Computed properties of Na3LiBe2S4 (Cm)

This crystal was built from Na2BeS2 (Ibam; itself a constructed crystal) by replacing 25% of the Na by Li in an ordered pattern.

Method
We optimised the atoms and lattice with plane-wave r2SCAN, keeping the symmetry. We then ran the hybrid HSE06 on the result. For comparison we relaxed it with PBEsol.

Computing times, on virtual CPUs of a shared AMD EPYC server
Method | k-points | One run
r2SCAN | 7×7×7 | 97 s on 1 CPU
PBEsol | 7×7×7 | 72 s on 1 CPU
r2SCAN+D3(BJ) | 7×7×7 | 57 s on 1 CPU
HISS | 4×4×4 | 68 s on 1 CPU
HSE06 | 4×4×4 | 60 s on 1 CPU
One run is the wall time to compute the 10-atom cell from scratch, at fixed geometry with those k-points, plus any analysis of its bands, orbitals and charges, which differs between methods.

The formation energy's elemental references include the S8 molecule.

Structure
The crystal is monoclinic (Cm). Its primitive cell in POSCAR format:
Na3LiBe2S4
1.0
-2.9497 5.4487 2.7252
2.9497 -5.4487 2.7252
2.9506 5.4493 -2.7252
Be Li Na S
2 1 3 4
Direct
0.7478 0.7519 0.0012
0.2493 0.2534 0.0012
0.8658 0.6536 0.5194
0.1438 0.3328 0.4766
0.645 0.1631 0.8081
0.351 0.8399 0.1909
0.6158 0.6836 0.2994
0.3901 0.3119 0.702
0.8966 0.214 0.1106
0.0948 0.7958 0.8906

Properties
Property | r2SCAN | HSE06 | PBEsol
Band gap (eV) | 4.48 | 4.86 | 3.70
Formation energy (eV/atom) | −1.297 | n/a | −1.130
Volume per atom (Å³) | 17.52 | n/a | 17.32
Mean static permittivity | 11.8 | n/a | 12.1
Bulk modulus (GPa) | n/a | n/a | 41
Harmonic-mean electron mass (m_e) | n/a | n/a | 0.343

In r2SCAN the gap is indirect; the valence edge is mainly S p; the conduction edge is mainly Na s and S s.

Stability
At 0 K, r2SCAN finds no imaginary vibration at the zone centre. Its r2SCAN energy of mixing from Na2BeS2 and Li2BeS2 in the Ibam structure is +14 meV/atom.